Relaxed structures from a DFT study of the reaction N-Hf(NEtMe)3* + NH3 → N-Hf(NH2)(NEtMe)2* + HNEtMe (co-reactant's ligand exchange; following N-H* + Hf(NEtMe)4 → N-Hf(NEtMe)3* + HNEtMe; the grafted Hf is bonded to one NH and one NH2 of the surface) on β-Si3N4(0001) with 6.0 NH2 and 6.0 NH per nm²

They can include metastable forms and reference structures, such as a clean host or a free molecule. Learned potentials proposed many of the starting structures, and made any amorphous part.

A slab (C6H62HfN72Si45), relaxed in r2SCAN+rVV10 with the first 60 atoms held:
186
Lattice="13.1581 0 0 -6.5791 11.3953 0 0 0 27.5" pbc="T T F"
H 10.907 0.976 6
H 6.859 1.361 6
H 1.971 1.461 6
H 4.328 4.775 6
H 0.28 5.159 6
H 8.55 5.26 6
H -2.251 8.573 6
H 6.859 8.958 6
H 1.971 9.058 6
H 4.546 1.866 6.36
H -0.657 2.727 6.36
H 9.269 3.005 6.359
H -2.033 5.664 6.36
H 5.922 6.525 6.36
H 2.689 6.803 6.359
H 4.546 9.463 6.36
H -0.657 10.323 6.36
H -3.89 10.602 6.359
N 8.772 0 7.197
Si 10.487 0.212 7.197
Si 7.731 1.379 7.197
Si 1.52 2.207 7.197
N -0.203 2.392 7.197
N 4.609 2.426 7.197
N 8.752 2.779 7.197
N 2.193 3.798 7.197
Si 3.908 4.011 7.197
Si 1.152 5.177 7.197
Si 8.099 6.006 7.197
N -1.97 6.225 7.197
N 6.376 6.191 7.197
N 2.173 6.577 7.197
N -4.386 7.597 7.197
Si -2.672 7.809 7.197
Si 7.731 8.975 7.197
Si 1.52 9.804 7.197
N -0.203 9.989 7.197
N 4.609 10.023 7.197
N -4.406 10.375 7.197
N 4.386 0 8.649
N 10.985 1.02 8.649
N 1.97 1.372 8.649
N 6.783 1.406 8.649
Si 5.059 1.591 8.649
Si -1.152 2.42 8.649
Si 9.251 3.586 8.649
N -2.193 3.799 8.649
N 4.406 4.818 8.649
N 0.203 5.205 8.649
N 8.549 5.171 8.649
Si -1.52 5.389 8.649
Si 5.427 6.218 8.649
Si 2.672 7.384 8.649
N 4.386 7.597 8.649
N -2.173 8.617 8.649
N 1.97 8.969 8.649
N 6.782 9.003 8.649
Si 5.059 9.188 8.649
Si -1.152 10.017 8.649
Si -3.908 11.183 8.649
Si 10.487 0.2 10.09
Si 7.734 1.387 10.101
Si 1.506 2.207 10.103
N -0.22 2.393 10.097
N 4.612 2.411 10.092
N 8.761 2.789 10.098
N 2.191 3.798 10.129
Si 3.911 3.997 10.1
Si 1.16 5.191 10.104
Si 8.085 6.01 10.1
N -1.96 6.214 10.094
N 6.359 6.187 10.096
N 2.179 6.595 10.1
N -4.384 7.597 10.124
Si -2.664 7.799 10.102
Si 7.742 8.987 10.099
Si 1.503 9.801 10.108
N -0.221 9.985 10.099
N 4.619 10.013 10.09
N -4.399 10.39 10.095
N 2.191 11.394 10.129
N 10.977 1.017 11.54
N 6.788 1.409 11.548
Si 9.251 3.609 11.55
Si 5.083 9.175 11.54
N 1.942 1.375 11.56
Si 5.068 1.582 11.552
Si -1.164 2.415 11.556
N -2.19 3.806 11.648
N 4.4 4.799 11.555
N 0.217 5.218 11.559
N 8.542 5.184 11.555
Si -1.5 5.392 11.555
Si 5.409 6.2 11.556
Si 2.66 7.408 11.566
N -2.172 8.598 11.558
N 1.956 8.984 11.566
N 6.798 9.005 11.551
Si -1.161 10.001 11.567
Si -3.918 11.197 11.561
N 4.384 7.595 11.653
N -2.197 11.389 11.654
N 4.539 2.449 12.925
N 8.737 2.735 12.923
N 6.416 6.199 12.938
N -2.013 6.258 12.938
N 4.584 10.059 12.91
N -4.421 10.323 12.941
Si 10.458 0.211 12.966
Si 7.694 1.382 13.025
Si 1.521 2.204 13.027
N -0.181 2.395 12.955
Si 3.879 4.021 13.016
Si 1.137 5.171 13.028
Si 8.111 6.011 13.014
N 2.159 6.541 12.952
Si -2.684 7.828 13.024
Si 7.713 8.957 13.024
N -0.158 9.996 12.953
Si 1.539 9.796 13.057
N 8.759 0.024 13.174
N 2.173 3.798 13.18
N 8.771 7.594 13.179
H 4.129 1.815 13.61
H -0.515 3.065 13.646
H 2.902 6.507 13.649
H 6.082 6.883 13.617
H 4.189 9.421 13.599
H -3.67 10.286 13.63
H -0.5 10.659 13.649
H -2.345 5.618 13.654
H 9.143 3.106 13.771
N 6.707 1.334 14.424
N 2.087 1.379 14.434
N 4.315 4.917 14.422
N 0.138 5.099 14.442
N -2.261 8.725 14.433
N 6.731 8.845 14.433
H 5.994 2.044 14.502
N 8.613 5.165 14.457
N 2.151 9.192 14.525
H 1.784 0.428 14.586
N 10.93 0.776 14.561
H 5.285 5.147 14.574
H -0.457 5.899 14.613
H -1.293 8.944 14.61
H 11.94 0.785 14.679
H 1.987 8.217 14.744
H 6.036 9.529 14.697
H 10.598 1.703 14.799
H 8.003 4.414 14.756
H 8.758 5.795 15.236
H 7.205 8.485 15.249
H 7.262 1.248 15.279
H 2.062 1.918 15.288
H 3.854 4.647 15.278
H 0.655 4.863 15.279
H -2.751 8.48 15.281
H 4.45 7.505 15.602
Hf 2.891 10.577 15.946
H 0.353 8.631 16.296
H 9.248 2.005 16.425
H -0.739 10.832 16.529
N 8.86 1.086 16.595
C 4.273 7.538 16.679
N 4.686 9.992 16.78
H 3.199 7.637 16.855
H 6.631 10.835 16.905
H 11.871 0.603 17.016
H 4.603 6.588 17.107
H 6.114 8.519 17.188
C 5.03 8.688 17.318
C 0.397 9.138 17.265
H -1.73 9.598 17.325
C 5.607 10.99 17.289
H 8.225 1.169 17.379
N 1.705 9.754 17.406
C -0.77 10.122 17.359
H 0.277 8.361 18.039
H -0.739 10.685 18.294
H 4.866 8.676 18.41
H 5.671 10.959 18.388
C 2.023 10.033 18.793
H 3.041 10.418 18.881
H 1.357 10.783 19.248
H 1.95 9.123 19.41

A slab (C6H62HfN72Si45), relaxed in r2SCAN+rVV10 with the first 60 atoms held:
186
Lattice="13.1581 0 0 -6.5791 11.3953 0 0 0 27.5" pbc="T T F"
H 10.907 0.976 6
H 6.859 1.361 6
H 1.971 1.461 6
H 4.328 4.775 6
H 0.28 5.159 6
H 8.55 5.26 6
H -2.251 8.573 6
H 6.859 8.958 6
H 1.971 9.058 6
H 4.546 1.866 6.36
H -0.657 2.727 6.36
H 9.269 3.005 6.359
H -2.033 5.664 6.36
H 5.922 6.525 6.36
H 2.689 6.803 6.359
H 4.546 9.463 6.36
H -0.657 10.323 6.36
H -3.89 10.602 6.359
N 8.772 0 7.197
Si 10.487 0.212 7.197
Si 7.731 1.379 7.197
Si 1.52 2.207 7.197
N -0.203 2.392 7.197
N 4.609 2.426 7.197
N 8.752 2.779 7.197
N 2.193 3.798 7.197
Si 3.908 4.011 7.197
Si 1.152 5.177 7.197
Si 8.099 6.006 7.197
N -1.97 6.225 7.197
N 6.376 6.191 7.197
N 2.173 6.577 7.197
N -4.386 7.597 7.197
Si -2.672 7.809 7.197
Si 7.731 8.975 7.197
Si 1.52 9.804 7.197
N -0.203 9.989 7.197
N 4.609 10.023 7.197
N -4.406 10.375 7.197
N 4.386 0 8.649
N 10.985 1.02 8.649
N 1.97 1.372 8.649
N 6.783 1.406 8.649
Si 5.059 1.591 8.649
Si -1.152 2.42 8.649
Si 9.251 3.586 8.649
N -2.193 3.799 8.649
N 4.406 4.818 8.649
N 0.203 5.205 8.649
N 8.549 5.171 8.649
Si -1.52 5.389 8.649
Si 5.427 6.218 8.649
Si 2.672 7.384 8.649
N 4.386 7.597 8.649
N -2.173 8.617 8.649
N 1.97 8.969 8.649
N 6.782 9.003 8.649
Si 5.059 9.188 8.649
Si -1.152 10.017 8.649
Si -3.908 11.183 8.649
Si 10.488 0.199 10.091
Si 7.735 1.387 10.101
Si 1.506 2.207 10.103
N -0.22 2.393 10.096
N 4.613 2.411 10.091
N 8.761 2.789 10.098
N 2.191 3.798 10.128
Si 3.911 3.997 10.1
Si 1.16 5.191 10.103
Si 8.085 6.01 10.1
N -1.961 6.213 10.094
N 6.359 6.187 10.096
N 2.178 6.596 10.1
N -4.385 7.598 10.125
Si -2.664 7.799 10.102
Si 7.741 8.987 10.099
Si 1.504 9.802 10.109
N -0.221 9.985 10.098
N 4.619 10.012 10.09
N -4.399 10.39 10.095
N 2.192 11.394 10.129
N 10.98 1.015 11.541
N 6.788 1.411 11.547
Si 9.25 3.608 11.55
Si 5.081 9.173 11.541
N 1.942 1.374 11.56
Si 5.068 1.582 11.552
Si -1.163 2.415 11.556
N -2.191 3.805 11.648
N 4.4 4.799 11.555
N 0.216 5.216 11.557
N 8.541 5.184 11.555
Si -1.501 5.391 11.554
Si 5.408 6.2 11.556
Si 2.657 7.408 11.568
N -2.17 8.597 11.559
N 1.957 8.986 11.568
N 6.797 9.006 11.551
Si -1.159 10 11.566
Si -3.916 11.197 11.56
N 4.383 7.593 11.653
N -2.196 11.389 11.652
N 4.536 2.449 12.923
N 8.735 2.736 12.924
N 6.416 6.201 12.938
N -2.014 6.255 12.937
N 4.578 10.053 12.912
N -4.417 10.321 12.94
Si 10.462 0.21 12.968
Si 7.694 1.381 13.025
Si 1.522 2.204 13.026
N -0.18 2.396 12.954
Si 3.878 4.022 13.016
Si 1.134 5.17 13.027
Si 8.111 6.011 13.014
N 2.15 6.543 12.953
Si -2.682 7.826 13.025
Si 7.715 8.957 13.023
N -0.157 9.998 12.952
Si 1.54 9.798 13.06
N 8.763 0.027 13.175
N 2.173 3.798 13.181
N 8.772 7.594 13.18
H 4.126 1.815 13.608
H -0.512 3.07 13.644
H 6.082 6.883 13.618
H 4.172 9.414 13.595
H -3.665 10.284 13.628
H -0.501 10.665 13.644
H -2.35 5.615 13.651
H 2.883 6.527 13.661
H 9.163 3.09 13.768
N 6.698 1.324 14.416
N 2.088 1.377 14.433
N 4.317 4.915 14.422
N 0.13 5.086 14.438
N -2.25 8.718 14.436
N 6.733 8.851 14.432
H 5.981 2.032 14.49
N 8.614 5.165 14.457
N 2.14 9.203 14.536
H 1.788 0.425 14.581
N 10.954 0.768 14.56
H 5.288 5.141 14.574
H -0.465 5.884 14.613
H -1.273 8.915 14.598
H 11.964 0.737 14.669
H 8.01 4.405 14.745
H 6.036 9.537 14.684
H 10.67 1.709 14.806
H 1.916 8.25 14.794
H 8.742 5.794 15.239
H 7.241 1.232 15.278
H 2.059 1.914 15.288
H 3.856 4.642 15.278
H 0.646 4.843 15.274
H -2.722 8.45 15.287
H 7.209 8.505 15.252
H 4.48 7.53 15.545
Hf 2.895 10.594 15.957
H 0.048 10.016 16.211
H 9.171 2.048 16.271
N 8.866 1.123 16.55
C 4.289 7.543 16.62
H 3.212 7.637 16.779
N 4.672 9.993 16.801
H 4.611 6.584 17.034
H 6.601 10.862 16.972
H 11.821 0.607 17.09
H 6.122 8.525 17.154
C 5.037 8.678 17.292
C 0.293 9.78 17.25
C 5.571 10.994 17.347
H 8.296 1.232 17.38
H -0.118 8.78 17.46
N 1.725 9.859 17.466
H -0.254 10.497 17.885
H 4.88 8.628 18.385
H 5.62 10.937 18.446
C 2.08 9.816 18.87
H 2.379 7.676 19.045
H 3.141 10.066 18.965
H 1.527 10.598 19.423
H 0.764 8.206 19.53
C 1.822 8.47 19.547
H 2.138 8.502 20.592

A slab (C6H62HfN72Si45), relaxed in r2SCAN+rVV10 with the first 60 atoms held:
186
Lattice="13.1581 0 0 -6.5791 11.3953 0 0 0 27.5" pbc="T T F"
H 10.907 0.976 6
H 6.859 1.361 6
H 1.971 1.461 6
H 4.328 4.775 6
H 0.28 5.159 6
H 8.55 5.26 6
H -2.251 8.573 6
H 6.859 8.958 6
H 1.971 9.058 6
H 4.546 1.866 6.36
H -0.657 2.727 6.36
H 9.269 3.005 6.359
H -2.033 5.664 6.36
H 5.922 6.525 6.36
H 2.689 6.803 6.359
H 4.546 9.463 6.36
H -0.657 10.323 6.36
H -3.89 10.602 6.359
N 8.772 0 7.197
Si 10.487 0.212 7.197
Si 7.731 1.379 7.197
Si 1.52 2.207 7.197
N -0.203 2.392 7.197
N 4.609 2.426 7.197
N 8.752 2.779 7.197
N 2.193 3.798 7.197
Si 3.908 4.011 7.197
Si 1.152 5.177 7.197
Si 8.099 6.006 7.197
N -1.97 6.225 7.197
N 6.376 6.191 7.197
N 2.173 6.577 7.197
N -4.386 7.597 7.197
Si -2.672 7.809 7.197
Si 7.731 8.975 7.197
Si 1.52 9.804 7.197
N -0.203 9.989 7.197
N 4.609 10.023 7.197
N -4.406 10.375 7.197
N 4.386 0 8.649
N 10.985 1.02 8.649
N 1.97 1.372 8.649
N 6.783 1.406 8.649
Si 5.059 1.591 8.649
Si -1.152 2.42 8.649
Si 9.251 3.586 8.649
N -2.193 3.799 8.649
N 4.406 4.818 8.649
N 0.203 5.205 8.649
N 8.549 5.171 8.649
Si -1.52 5.389 8.649
Si 5.427 6.218 8.649
Si 2.672 7.384 8.649
N 4.386 7.597 8.649
N -2.173 8.617 8.649
N 1.97 8.969 8.649
N 6.782 9.003 8.649
Si 5.059 9.188 8.649
Si -1.152 10.017 8.649
Si -3.908 11.183 8.649
N 8.77 -0.001 10.135
Si 10.488 0.199 10.092
Si 7.734 1.388 10.103
Si 1.506 2.207 10.103
N -0.22 2.392 10.096
N 4.616 2.412 10.093
N 8.761 2.789 10.098
N 2.191 3.798 10.129
Si 3.911 3.997 10.101
Si 1.16 5.19 10.104
Si 8.085 6.009 10.101
N -1.961 6.213 10.094
N 6.359 6.186 10.096
N 2.178 6.595 10.099
N -4.385 7.597 10.125
Si -2.664 7.799 10.102
Si 7.742 8.987 10.099
Si 1.503 9.802 10.108
N -0.221 9.987 10.098
N 4.618 10.012 10.09
N -4.399 10.39 10.095
N 10.98 1.014 11.542
N 6.797 9.005 11.548
Si 5.081 9.172 11.539
N 1.943 1.375 11.56
N 6.791 1.41 11.553
Si 5.069 1.585 11.555
Si -1.163 2.415 11.557
Si 9.251 3.608 11.55
N -2.19 3.805 11.648
N 4.4 4.8 11.556
N 0.216 5.217 11.557
N 8.54 5.182 11.555
Si -1.5 5.392 11.555
Si 5.409 6.2 11.555
Si 2.659 7.407 11.565
N 4.383 7.593 11.649
N -2.171 8.599 11.556
N 1.955 8.984 11.565
Si -1.162 10.003 11.564
Si -3.917 11.198 11.56
N -2.197 11.392 11.653
N 4.538 2.452 12.928
N 8.746 2.729 12.923
N 6.415 6.2 12.937
N -2.013 6.257 12.936
N -0.158 10.004 12.948
N 4.578 10.05 12.911
N -4.419 10.321 12.938
Si 10.469 0.208 12.972
Si 7.699 1.38 13.031
Si 1.523 2.205 13.027
N -0.178 2.398 12.953
Si 3.879 4.027 13.019
Si 1.136 5.17 13.028
Si 8.11 6.009 13.015
N 2.156 6.54 12.95
Si -2.685 7.828 13.021
Si 7.713 8.956 13.02
Si 1.536 9.789 13.057
N 8.767 0.019 13.205
N 2.174 3.798 13.183
N 8.77 7.593 13.177
H 4.119 1.817 13.608
H -0.511 3.07 13.644
H -2.357 5.619 13.649
H 6.08 6.882 13.619
H 4.183 9.413 13.601
H -3.667 10.28 13.625
H -0.5 10.662 13.648
H 2.892 6.519 13.654
H 9.185 3.068 13.768
N 6.707 1.34 14.426
N 2.09 1.377 14.432
N 4.317 4.927 14.428
N 0.132 5.092 14.438
N -2.263 8.729 14.426
N 6.728 8.846 14.423
H 5.982 2.043 14.477
N 8.619 5.166 14.454
N 2.129 9.181 14.527
H 1.794 0.424 14.58
N 10.964 0.769 14.56
H 5.293 5.141 14.568
H -0.468 5.887 14.609
H -1.295 8.953 14.599
H 11.971 0.717 14.681
H 8.037 4.386 14.736
H 6.015 9.517 14.67
H 10.692 1.716 14.796
H 1.931 8.219 14.77
H 8.732 5.79 15.242
H 7.202 8.504 15.246
H 7.272 1.315 15.279
H 2.064 1.912 15.288
H 3.879 4.616 15.284
H 0.647 4.856 15.277
H -2.744 8.476 15.277
Hf 2.815 10.647 15.901
H 4.091 7.905 16.245
H 0.2 8.822 16.24
H 9.384 2.1 16.372
H -0.915 11.032 16.416
N 8.932 1.211 16.544
N 4.54 9.889 16.715
H 5.725 8.163 16.821
H 6.586 10.416 16.915
C 4.677 8.463 16.985
H 12.005 0.347 17.133
C 0.215 9.352 17.198
H -1.917 9.791 17.187
C -0.964 10.325 17.249
H 8.278 1.355 17.304
C 5.592 10.678 17.319
N 1.516 9.976 17.352
H 0.081 8.59 17.986
H -0.97 10.892 18.182
C 4.253 8.025 18.385
H 5.648 10.552 18.41
H 4.468 6.963 18.534
H 3.183 8.184 18.52
C 1.744 10.413 18.716
H 2.786 10.713 18.853
H 1.122 11.274 19.008
H 4.784 8.582 19.159
H 1.531 9.607 19.435

A slab (C6H62HfN72Si45), relaxed in r2SCAN+rVV10 with the first 60 atoms held:
186
Lattice="13.1581 0 0 -6.5791 11.3953 0 0 0 27.5" pbc="T T F"
H 10.907 0.976 6
H 6.859 1.361 6
H 1.971 1.461 6
H 4.328 4.775 6
H 0.28 5.159 6
H 8.55 5.26 6
H -2.251 8.573 6
H 6.859 8.958 6
H 1.971 9.058 6
H 4.546 1.866 6.36
H -0.657 2.727 6.36
H 9.268 3.005 6.359
H -2.033 5.664 6.36
H 5.922 6.525 6.36
H 2.69 6.803 6.359
H 4.546 9.463 6.36
H -0.657 10.323 6.36
H -3.89 10.602 6.359
N 8.772 0 7.197
Si 10.487 0.212 7.197
Si 7.731 1.378 7.197
Si 1.52 2.207 7.197
N -0.203 2.392 7.197
N 4.609 2.426 7.197
N 8.752 2.779 7.197
N 2.193 3.798 7.197
Si 3.908 4.011 7.197
Si 1.152 5.177 7.197
Si 8.099 6.006 7.197
N -1.97 6.225 7.197
N 6.376 6.19 7.197
N 2.173 6.577 7.197
N -4.386 7.597 7.197
Si -2.672 7.809 7.197
Si 7.731 8.975 7.197
Si 1.52 9.804 7.197
N -0.203 9.989 7.197
N 4.609 10.023 7.197
N -4.406 10.375 7.197
N 4.386 0 8.649
N 10.985 1.02 8.649
N 1.97 1.372 8.649
N 6.782 1.406 8.649
Si 5.059 1.591 8.649
Si -1.152 2.42 8.649
Si 9.251 3.586 8.649
N -2.193 3.798 8.649
N 4.406 4.818 8.649
N 0.203 5.205 8.649
N 8.549 5.171 8.649
Si -1.52 5.39 8.649
Si 5.427 6.218 8.649
Si 2.672 7.384 8.649
N 4.386 7.597 8.649
N -2.173 8.617 8.649
N 1.97 8.969 8.649
N 6.782 9.003 8.649
Si 5.059 9.188 8.649
Si -1.152 10.017 8.649
Si -3.908 11.183 8.649
Si 10.487 0.199 10.091
Si 7.734 1.387 10.101
Si 1.506 2.207 10.104
N -0.22 2.393 10.097
N 4.612 2.411 10.092
N 8.761 2.789 10.098
N 2.19 3.798 10.129
Si 3.911 3.997 10.101
Si 1.16 5.191 10.104
Si 8.085 6.01 10.101
N -1.961 6.214 10.094
N 6.359 6.187 10.097
N 2.179 6.595 10.1
N -4.385 7.598 10.125
Si -2.665 7.8 10.103
Si 7.741 8.987 10.1
Si 1.503 9.801 10.109
N -0.221 9.985 10.099
N 4.619 10.012 10.09
N -4.4 10.39 10.095
N 2.191 11.394 10.129
N 10.978 1.017 11.54
N 6.788 1.41 11.548
Si 9.25 3.609 11.55
Si 5.082 9.175 11.54
N 1.942 1.375 11.561
Si 5.068 1.582 11.553
Si -1.164 2.415 11.557
N -2.19 3.806 11.648
N 4.4 4.799 11.555
N 0.216 5.218 11.558
N 8.541 5.184 11.555
Si -1.501 5.392 11.555
Si 5.408 6.2 11.556
Si 2.659 7.407 11.567
N -2.171 8.598 11.559
N 1.956 8.983 11.566
N 6.798 9.005 11.551
Si -1.16 10 11.567
Si -3.917 11.197 11.561
N 4.383 7.595 11.653
N -2.196 11.389 11.654
N 4.539 2.449 12.925
N 8.737 2.735 12.923
N 6.415 6.201 12.938
N -2.014 6.257 12.938
N 4.583 10.058 12.911
N -4.42 10.322 12.941
Si 10.458 0.21 12.967
Si 7.695 1.382 13.025
Si 1.522 2.203 13.028
N -0.181 2.395 12.955
Si 3.879 4.021 13.016
Si 1.136 5.17 13.028
Si 8.11 6.011 13.014
N 2.157 6.54 12.953
Si -2.684 7.828 13.025
Si 7.713 8.957 13.024
N -0.157 9.996 12.954
Si 1.54 9.797 13.057
N 8.759 0.024 13.173
N 2.173 3.797 13.181
N 8.77 7.594 13.179
H 4.131 1.815 13.612
H -0.514 3.067 13.645
H 2.902 6.504 13.648
H 6.082 6.885 13.617
H 4.185 9.419 13.598
H -3.669 10.285 13.629
H -0.499 10.661 13.648
H -2.35 5.617 13.652
H 9.153 3.098 13.77
N 6.708 1.332 14.424
N 2.088 1.378 14.434
N 4.316 4.918 14.422
N 0.133 5.094 14.44
N -2.261 8.725 14.433
N 6.731 8.846 14.433
H 5.996 2.044 14.504
N 8.61 5.166 14.458
N 2.154 9.191 14.524
H 1.786 0.426 14.585
N 10.934 0.773 14.562
H 5.286 5.147 14.573
H -0.463 5.893 14.608
H -1.292 8.945 14.608
H 11.944 0.775 14.678
H 8.006 4.407 14.748
H 1.99 8.215 14.741
H 6.036 9.531 14.694
H 10.613 1.704 14.802
H 8.738 5.795 15.24
H 7.205 8.49 15.25
H 7.262 1.24 15.279
H 2.061 1.916 15.289
H 3.854 4.648 15.278
H 0.651 4.862 15.278
H -2.747 8.476 15.282
H 4.468 7.51 15.596
Hf 2.895 10.567 15.952
H 0.352 8.63 16.291
H 9.24 1.994 16.423
H -0.721 10.84 16.532
N 8.857 1.073 16.599
C 4.299 7.532 16.675
N 4.692 9.988 16.785
H 3.225 7.616 16.86
H 6.631 10.846 16.91
H 11.862 0.603 17.026
H 4.645 6.582 17.091
H 6.133 8.526 17.185
C 5.048 8.685 17.317
C 0.399 9.132 17.263
H -1.724 9.612 17.322
C 5.607 10.992 17.296
H 8.223 1.156 17.384
N 1.713 9.736 17.409
C -0.759 10.126 17.36
H 0.27 8.353 18.033
H -0.723 10.686 18.296
H 4.886 8.667 18.41
H 5.673 10.958 18.395
C 2.032 10.002 18.798
H 3.052 10.382 18.888
H 1.37 10.753 19.258
H 1.953 9.089 19.408

A slab (C6H62HfN72Si45), relaxed in r2SCAN+rVV10 with the first 60 atoms held:
186
Lattice="13.1581 0 0 -6.5791 11.3953 0 0 0 27.5" pbc="T T F"
H 10.907 0.976 6
H 6.859 1.361 6
H 1.971 1.461 6
H 4.328 4.775 6
H 0.28 5.159 6
H 8.55 5.26 6
H -2.251 8.573 6
H 6.859 8.958 6
H 1.971 9.058 6
H 4.546 1.866 6.36
H -0.657 2.727 6.36
H 9.268 3.005 6.359
H -2.033 5.664 6.36
H 5.922 6.525 6.36
H 2.69 6.803 6.359
H 4.546 9.463 6.36
H -0.657 10.323 6.36
H -3.89 10.602 6.359
N 8.772 0 7.197
Si 10.487 0.212 7.197
Si 7.731 1.378 7.197
Si 1.52 2.207 7.197
N -0.203 2.392 7.197
N 4.609 2.426 7.197
N 8.752 2.779 7.197
N 2.193 3.798 7.197
Si 3.908 4.011 7.197
Si 1.152 5.177 7.197
Si 8.099 6.006 7.197
N -1.97 6.225 7.197
N 6.376 6.19 7.197
N 2.173 6.577 7.197
N -4.386 7.597 7.197
Si -2.672 7.809 7.197
Si 7.731 8.975 7.197
Si 1.52 9.804 7.197
N -0.203 9.989 7.197
N 4.609 10.023 7.197
N -4.406 10.375 7.197
N 4.386 0 8.649
N 10.985 1.02 8.649
N 1.97 1.372 8.649
N 6.782 1.406 8.649
Si 5.059 1.591 8.649
Si -1.152 2.42 8.649
Si 9.251 3.586 8.649
N -2.193 3.798 8.649
N 4.406 4.818 8.649
N 0.203 5.205 8.649
N 8.549 5.171 8.649
Si -1.52 5.39 8.649
Si 5.427 6.218 8.649
Si 2.672 7.384 8.649
N 4.386 7.597 8.649
N -2.173 8.617 8.649
N 1.97 8.969 8.649
N 6.782 9.003 8.649
Si 5.059 9.188 8.649
Si -1.152 10.017 8.649
Si -3.908 11.183 8.649
Si 10.492 0.2 10.103
Si 7.738 1.39 10.102
Si 1.505 2.208 10.102
N -0.219 2.389 10.095
N 4.616 2.413 10.094
N 8.761 2.791 10.093
N 2.193 3.799 10.131
Si 3.913 3.998 10.102
Si 1.16 5.19 10.1
Si 8.085 6.006 10.102
N -1.962 6.213 10.094
N 6.36 6.189 10.096
N 2.182 6.591 10.096
N -4.387 7.597 10.131
Si -2.665 7.798 10.103
Si 7.737 8.987 10.1
Si 1.506 9.801 10.109
N -0.218 9.988 10.094
N 4.615 10.008 10.096
N -4.399 10.388 10.093
N 2.192 11.394 10.135
N 4.385 0 11.644
N 10.988 0.999 11.559
N 1.952 1.375 11.555
N 6.793 1.427 11.557
Si 5.073 1.586 11.553
Si -1.163 2.404 11.557
Si 9.254 3.602 11.552
N -2.187 3.799 11.644
N 4.412 4.797 11.558
N 0.217 5.22 11.553
N 8.533 5.173 11.554
Si -1.502 5.386 11.554
Si 5.417 6.204 11.558
Si 2.665 7.4 11.56
N -2.167 8.6 11.557
N 1.947 8.971 11.569
N 6.793 9.017 11.554
Si 5.072 9.182 11.558
Si -1.163 10.006 11.554
Si -3.911 11.198 11.552
N 4.385 7.594 11.654
N -0.161 2.409 12.94
N 4.554 2.444 12.938
N 8.774 2.722 12.931
N 6.425 6.217 12.939
N -2.015 6.251 12.937
N 2.187 6.506 12.945
N -0.159 10.028 12.931
N 4.551 10.046 12.939
N -4.402 10.322 12.933
Si 10.47 0.228 13.025
Si 7.729 1.373 13.013
Si 1.533 2.2 13.02
Si 3.894 4.018 13.017
Si 1.141 5.149 13.015
Si 8.121 6.007 13.017
Si -2.675 7.826 13.024
Si 7.73 8.958 13.01
Si 1.535 9.799 13.051
N 8.763 0.004 13.195
N 2.191 3.79 13.183
N -4.382 7.596 13.18
H 4.128 1.812 13.615
H 9.534 2.666 13.61
H -0.501 3.084 13.625
H -2.444 5.618 13.613
H 2.97 6.409 13.593
H 6.088 6.899 13.618
H 4.143 9.415 13.627
H -3.644 10.274 13.614
H -0.531 10.654 13.64
H 1.894 7.966 14.322
N 10.898 1.116 14.442
N 2.095 1.369 14.429
N 6.737 1.398 14.438
N 4.333 4.925 14.425
N 0.12 5.062 14.405
N 8.688 5.174 14.423
N -2.255 8.722 14.438
N 6.728 8.898 14.416
H 6.062 2.154 14.451
H 8.393 4.216 14.549
H -0.563 5.798 14.519
N 2.002 8.971 14.484
H 1.779 0.418 14.559
H 11.877 1.314 14.593
H 5.313 5.137 14.552
H -1.295 8.961 14.641
H 6.08 9.661 14.55
H 10.459 0.73 15.272
H 7.305 1.431 15.279
H 2.016 1.902 15.284
H 3.913 4.59 15.282
H 0.605 4.866 15.268
H 8.617 5.702 15.281
H -2.744 8.44 15.277
H 7.221 8.682 15.271
H -0.484 11.204 15.811
H 4.483 8.904 16.015
H 0.491 7.236 16.069
Hf 1.662 9.619 16.418
N -0.143 10.531 16.493
H 5.12 11.22 16.864
H 1.244 6.073 17.146
C 0.657 7.009 17.133
C 4.719 9.112 17.063
H 9.952 1.638 17.212
H -1.26 6.011 17.224
H 5.775 8.879 17.206
H -0.876 10.324 17.156
N 3.05 10.931 17.196
C 4.435 10.56 17.428
H 8.295 1.111 17.572
C 9.348 0.863 17.712
N 1.434 8.09 17.717
H 4.141 8.424 17.684
C -0.704 6.769 17.781
H -1.286 7.693 17.784
H 4.682 10.719 18.491
H 9.569 0.931 18.788
H -0.607 6.422 18.811
H 2.475 6.927 19.144
C 1.88 7.85 19.068
H 2.501 8.681 19.408
H 1.046 7.758 19.776
